Relaxed structures: R-3m TlBiS2(10-14) on Fm-3m PbS(100)

1 cell of TlBiS2(10-14) on 2 of PbS(100), with [1-210] along [011]; the film is strained by +2.5% and −3.9% in the plane and +0.5% along its normal. The learned potential PET-MAD placed the film on the substrate, for up to three pairs of terminations. DFT then relaxed up to 6 Å on each side of the interface, with the rest of the substrate held and the rest of the film rigid, and the same atoms of each slab alone.

The interface (8 Bi, 16 Pb, 32 S and 8 Tl atoms), relaxed in r2SCAN+rVV10:
64
Lattice="4.2033 0 0 0 8.4066 0 0 0 60.48" pbc="T T F"
Pb 2.106 2.104 7.718
Pb 2.106 6.307 7.718
S 0.006 0.008 7.764
S 0.006 4.211 7.764
S 2.107 2.099 10.495
Pb 0.003 4.201 10.539
S 2.107 6.302 10.495
Pb 0.003 8.404 10.539
S 0 0 13.648
Pb 2.102 2.102 13.648
S 0 4.203 13.648
Pb 2.102 6.305 13.648
Pb 0 0 16.62
S 2.102 2.102 16.62
Pb 0 4.203 16.62
S 2.102 6.305 16.62
S 0 0 19.593
Pb 2.102 2.102 19.593
S 0 4.203 19.593
Pb 2.102 6.305 19.593
Pb 0 0 22.565
S 2.102 2.102 22.565
Pb 0 4.203 22.565
S 2.102 6.305 22.565
S 0.007 0.011 25.498
Pb 2.107 2.088 25.532
S 0.007 4.196 25.583
Pb 2.107 6.313 25.558
S 2.112 2.111 28.542
Pb 0.01 4.227 28.506
S 2.112 6.297 28.458
Pb 0.01 8.382 28.51
S 0.014 0.174 31.384
Bi 2.113 2.028 31.459
Tl 2.115 6.28 31.542
S 0.014 3.972 31.591
S 2.115 1.974 34.245
Bi 0.014 3.866 34.468
Tl 0.014 8.071 34.476
S 2.116 5.748 34.671
S 0.016 3.73 37.3
Tl 2.116 1.422 37.46
Bi 2.116 5.624 37.458
S 0.015 7.514 37.615
S 2.118 5.579 40.299
Tl 0.015 3.271 40.459
Bi 0.015 7.473 40.457
S 2.117 0.956 40.614
S 0.016 7.428 43.298
Bi 2.116 0.915 43.456
Tl 2.116 5.12 43.458
S 0.015 2.805 43.613
S 2.118 0.87 46.297
Bi 0.015 2.763 46.455
Tl 0.015 6.969 46.458
S 2.117 4.654 46.612
Tl 2.119 0.33 49.44
S 0.015 2.617 49.378
Bi 2.117 4.455 49.569
S 0.019 6.431 49.72
S 2.112 4.495 52.245
Bi 0.015 6.524 52.307
S 2.111 8.301 52.422
Tl 0.016 2.228 52.745

The strained slab of R-3m TlBiS2(10-14) alone (8 Bi, 16 S and 8 Tl atoms), relaxed in r2SCAN+rVV10:
32
Lattice="4.2033 0 0 0 8.4066 0 0 0 35.84" pbc="T T F"
Tl 2.125 6.162 7.293
S 0.029 0.076 7.478
Bi 2.113 1.869 7.566
S 0.031 3.909 7.637
S 2.128 1.982 10.158
Bi 0.026 3.943 10.31
S 2.129 5.795 10.488
Tl 0.026 8.073 10.454
S 0.025 3.741 13.265
Tl 2.126 1.433 13.425
Bi 2.126 5.635 13.423
S 0.024 7.525 13.58
S 2.127 5.59 16.264
Tl 0.024 3.282 16.424
Bi 0.024 7.483 16.422
S 2.126 0.967 16.579
S 0.025 7.439 19.263
Bi 2.126 0.925 19.421
Tl 2.126 5.13 19.424
S 0.024 2.816 19.578
S 2.127 0.881 22.262
Bi 0.024 2.774 22.42
Tl 0.024 6.979 22.423
S 2.126 4.665 22.577
S 0.025 2.628 25.343
Tl 2.129 0.341 25.405
Bi 2.126 4.466 25.534
S 0.028 6.442 25.685
S 2.121 4.505 28.21
Bi 0.024 6.535 28.272
S 2.12 8.312 28.387
Tl 0.025 2.239 28.71
